Relaxed structures: Mg(0001) on Ti-ended Ti3SiC2(0001) (312 MAX structure)

The metal film is strained to fit the substrate, and the learned potential PET-MAD placed it. DFT then relaxed the substrate's upper half and the film's two nearest planes, with the rest of the film rigid.

The substrate's slab alone (28 C, 14 Si and 42 Ti atoms), relaxed in r2SCAN+rVV10:
84
Lattice="6.1231 5.3027 0 -7.6538 2.6514 0 0 0 37.2444" pbc="T T F"
Si -4.594 2.65 5.5
Si -1.532 2.65 5.5
Si 1.529 2.65 5.5
Si -3.063 5.301 5.5
Si -0.002 5.301 5.5
Si 3.06 5.301 5.5
Si 6.121 5.301 5.5
Ti -1.531 0.884 7.644
Ti -6.123 3.535 7.644
Ti -3.062 3.535 7.644
Ti 0 3.535 7.644
Ti 3.061 3.535 7.644
Ti -1.531 6.186 7.644
Ti 1.53 6.186 7.644
C -3.062 1.767 8.748
C 0 1.767 8.748
C -4.592 4.419 8.748
C -1.531 4.419 8.748
C 1.531 4.419 8.748
C 4.592 4.419 8.748
C 0 7.07 8.748
Ti 0 0 10.032
Ti -4.592 2.651 10.032
Ti -1.531 2.651 10.032
Ti 1.531 2.651 10.032
Ti -3.061 5.303 10.032
Ti 0 5.303 10.032
Ti 3.062 5.303 10.032
C -1.531 0.884 11.312
C -6.123 3.535 11.312
C -3.062 3.535 11.312
C 0 3.535 11.312
C 3.061 3.535 11.312
C -1.531 6.186 11.312
C 1.531 6.186 11.312
Ti -3.062 1.768 12.421
Ti 0 1.768 12.421
Ti -4.592 4.419 12.421
Ti -1.531 4.419 12.421
Ti 1.531 4.419 12.421
Ti 4.592 4.419 12.421
Ti 0 7.07 12.421
Si 0 0 14.446
Si -4.592 2.651 14.446
Si -1.531 2.651 14.446
Si 1.531 2.651 14.446
Si -3.061 5.303 14.446
Si 0 5.303 14.446
Si 3.062 5.303 14.446
Ti -3.061 1.767 16.487
Ti 0 1.767 16.487
Ti -4.592 4.418 16.487
Ti -1.531 4.418 16.487
Ti 1.531 4.418 16.487
Ti 4.593 4.418 16.487
Ti 0 7.07 16.487
C -1.53 0.883 17.59
C -6.123 3.534 17.59
C -3.061 3.534 17.59
C 0 3.534 17.59
C 3.062 3.534 17.59
C -1.53 6.186 17.59
C 1.531 6.186 17.59
Ti -7.653 2.651 18.853
Ti -4.591 2.651 18.853
Ti -1.53 2.651 18.853
Ti 1.532 2.651 18.853
Ti -3.061 5.302 18.853
Ti 0.001 5.302 18.853
Ti 3.062 5.302 18.853
C -3.061 1.767 20.187
C 0.001 1.767 20.187
C -4.591 4.418 20.187
C -1.53 4.418 20.187
C 1.532 4.418 20.187
C 4.593 4.418 20.187
C 0.001 7.069 20.187
Ti -1.53 0.883 21.218
Ti -6.122 3.534 21.218
Ti -3.06 3.534 21.218
Ti 0.001 3.534 21.218
Ti 3.063 3.534 21.218
Ti -1.53 6.186 21.218
Ti 1.532 6.186 21.218

The strained film alone (28 Mg atoms), relaxed in r2SCAN+rVV10:
28
Lattice="6.1231 5.3027 0 -7.6538 2.6514 0 0 0 37.2444" pbc="T T F"
Mg -3.106 1.755 23.238
Mg -0.263 2.891 23.238
Mg -5.512 3.649 23.238
Mg 2.58 4.028 23.238
Mg -2.669 4.785 23.238
Mg 5.423 5.164 23.238
Mg 0.174 5.921 23.238
Mg -1.354 1.505 25.905
Mg 1.489 2.641 25.905
Mg -3.759 3.399 25.905
Mg 4.332 3.778 25.905
Mg -0.916 4.535 25.905
Mg 1.926 5.671 25.905
Mg -0.479 7.565 25.905
Mg -3.105 1.755 28.558
Mg -0.262 2.892 28.558
Mg -5.51 3.649 28.558
Mg 2.581 4.028 28.558
Mg -2.667 4.785 28.558
Mg 5.424 5.164 28.558
Mg 0.175 5.922 28.558
Mg -1.355 1.503 31.12
Mg 1.487 2.639 31.12
Mg -3.761 3.397 31.12
Mg 4.33 3.776 31.12
Mg -0.918 4.533 31.12
Mg 1.925 5.669 31.12
Mg -0.481 7.563 31.12
